Relaxed structures: Si0.03125Ge0.96875/Si0.28125Ge0.71875 on Si(001)

Each layer is strained to the substrate's lattice, and an alloy is one quasirandom cell.

A superlattice of the two layers (Ge79Si17), relaxed in r2SCAN:
96
Lattice="7.682 0 0 0 7.682 0 0 0 34.4652" pbc="T T T"
Ge 3.838 0.008 0.731
Ge 3.837 3.832 0.704
Ge 0.004 3.858 0.693
Si 0.004 7.666 0.698
Ge 5.798 0.004 2.135
Ge 5.765 3.837 2.15
Ge 1.885 7.681 2.143
Ge 1.918 3.842 2.157
Ge 1.913 1.917 3.605
Ge 5.769 1.917 3.605
Ge 1.916 5.765 3.608
Ge 5.766 5.765 3.599
Ge 0 1.922 5.066
Ge 3.841 1.917 5.055
Ge 3.843 5.765 5.057
Ge 7.681 5.76 5.063
Ge -0.001 0 6.517
Ge 3.842 0.001 6.515
Ge -0.001 3.841 6.517
Ge 3.842 3.84 6.516
Ge 1.921 0 7.969
Ge 5.761 0 7.97
Ge 1.916 3.842 7.974
Ge 5.766 3.841 7.975
Ge 1.916 1.918 9.428
Ge 5.767 1.918 9.427
Ge 1.916 5.764 9.427
Ge 5.767 5.764 9.427
Ge -0.001 1.894 10.897
Ge 3.842 1.923 10.873
Ge 0 5.789 10.896
Ge 3.841 5.76 10.871
Si 0 0 12.323
Ge 3.841 -0.001 12.319
Ge 0 3.842 12.326
Ge 3.841 3.842 12.33
Ge 1.896 0.003 13.745
Ge 5.786 0.001 13.748
Ge 1.918 3.839 13.782
Ge 5.764 3.841 13.784
Ge 1.919 1.908 15.222
Ge 5.763 1.908 15.222
Ge 1.917 5.775 15.215
Ge 5.765 5.775 15.225
Ge 0 1.885 16.676
Ge 3.841 1.929 16.678
Ge 0.006 5.8 16.681
Ge 3.835 5.753 16.674
Si 0.005 0.005 18.125
Ge 0.003 3.837 18.081
Si 3.837 3.843 18.077
Ge 3.837 7.68 18.137
Si 1.891 0.021 19.513
Ge 1.947 3.819 19.51
Ge 5.734 3.846 19.495
Si 5.793 7.678 19.491
Si 1.92 1.895 20.905
Ge 5.762 1.888 20.91
Ge 1.894 5.788 20.926
Ge 5.79 5.795 20.933
Ge 0.03 1.912 22.338
Ge 3.81 1.904 22.337
Si 0.005 5.77 22.354
Ge 3.838 5.775 22.354
Ge 3.838 3.841 23.784
Ge 0.004 3.87 23.758
Ge 0.03 7.653 23.794
Ge 3.809 7.679 23.817
Ge 1.912 3.854 25.232
Ge 5.771 3.851 25.227
Si 1.919 7.668 25.23
Ge 5.761 7.672 25.226
Ge 1.917 1.888 26.632
Ge 5.765 1.916 26.658
Ge 1.921 5.794 26.684
Ge 5.761 5.766 26.711
Ge 0.006 1.879 28.098
Ge 3.834 1.936 28.099
Si 3.83 5.75 28.103
Si 0.01 5.797 28.1
Ge 0.011 3.864 29.468
Si 3.829 3.869 29.482
Si 0.005 7.656 29.521
Ge 3.837 7.654 29.53
Si 1.892 0.01 30.914
Ge 1.939 3.829 30.92
Ge 5.742 3.856 30.885
Si 5.791 7.667 30.89
Si 1.914 1.891 32.298
Ge 5.767 1.892 32.293
Ge 1.886 5.792 32.343
Ge 5.797 5.791 32.338
Ge 0.026 1.892 33.737
Ge 3.814 1.905 33.715
Si 0 5.788 33.777
Ge 3.842 5.775 33.752
